Relaxed structures from a DFT study of the aqueous cleavage of the Ge-Si bond of GeHF2-SiH3 (a cluster model of SiGe) by HF; 3 further explicit waters

They can include metastable forms and fragments. Learned potentials proposed many of the starting structures.

The reactants' complex (3 F, 1 Ge, 11 H, 3 O and 1 Si atoms, singlet), relaxed in B3LYP-D4 in a continuum of water:
19
pbc="F F F"
F -0.821 -1.66 -0.582
Ge -1.835 -0.368 -1.336
F -3.419 -0.995 -0.728
Si -1.472 1.726 -0.235
F 0.492 0.424 -2.181
O 2.46 -0.007 -0.9
O 2.046 0.138 1.712
O -0.242 -1.291 2.108
H -1.898 -0.713 -2.823
H -2.617 1.967 0.674
H -1.404 2.771 -1.282
H -0.206 1.626 0.521
H 1.344 0.221 -1.612
H 2.296 0.044 0.091
H 2.794 -0.903 -1.071
H -0.48 -1.542 1.194
H 1.854 1.055 1.963
H -0.108 -2.13 2.575
H 1.216 -0.364 1.912

The products' complex (3 F, 1 Ge, 11 H, 3 O and 1 Si atoms, singlet), relaxed in B3LYP-D4 in a continuum of water:
19
pbc="F F F"
F -0.709 0.186 1.207
Ge 0.118 1.885 1.134
F 1.086 3.475 1.08
Si -2.182 -0.576 -1.588
F 0.913 1.482 2.681
O 1.956 -1.049 -0.598
O 0.469 -2.157 1.061
O 1.053 1.292 -0.311
H -1.233 2.582 1.105
H -2.177 0.893 -1.4
H -2.856 -1.237 -0.445
H -0.796 -1.08 -1.724
H 0.922 -2.388 1.888
H -2.929 -0.896 -2.832
H 1.742 -1.365 -1.495
H 1.599 -0.073 -0.513
H 1.69 1.968 -0.596
H 1.378 -1.611 0.093
H -0.045 -1.331 1.252

An intermediate (3 F, 1 Ge, 11 H, 3 O and 1 Si atoms, singlet), relaxed in B3LYP-D4 in a continuum of water:
19
pbc="F F F"
F -1.219 2.032 -0.738
Ge -2.213 0.768 0.119
F -0.688 0.759 1.509
Si -1.553 -1.477 -0.361
F -3.525 0.93 -1.216
O 2.46 -1.856 0.702
O 1.69 0.613 0.891
O 1.391 1.629 -1.447
H -3.065 1.427 1.205
H -2.46 -2.09 -1.36
H -0.169 -1.432 -0.893
H -1.579 -2.259 0.899
H 0.445 1.861 -1.327
H 2.398 -2.329 1.548
H 1.88 -2.348 0.098
H 0.701 0.65 1.194
H 1.973 -0.364 0.824
H 1.685 1.012 -0.053
H 1.849 2.472 -1.595

An intermediate (3 F, 1 Ge, 11 H, 3 O and 1 Si atoms, singlet), relaxed in B3LYP-D4 in a continuum of water:
19
pbc="F F F"
F 1.413 -0.858 -0.227
Ge 0.44 -0.697 1.292
F 1.917 -0.452 2.344
Si -0.408 -2.807 2.024
F -2.155 1.508 -1.096
O -0.233 2.937 -1.212
O 1.856 1.381 -1.767
O -1.429 -0.961 -0.266
H -0.135 0.717 1.334
H 0.513 -3.366 3.04
H -1.751 -2.574 2.603
H -0.486 -3.691 0.839
H -1.332 2.133 -1.162
H -0.319 3.585 -1.93
H 0.576 2.387 -1.431
H 1.756 0.573 -1.223
H -1.229 -1.497 -1.05
H -1.699 -0.079 -0.612
H 2.706 1.762 -1.497
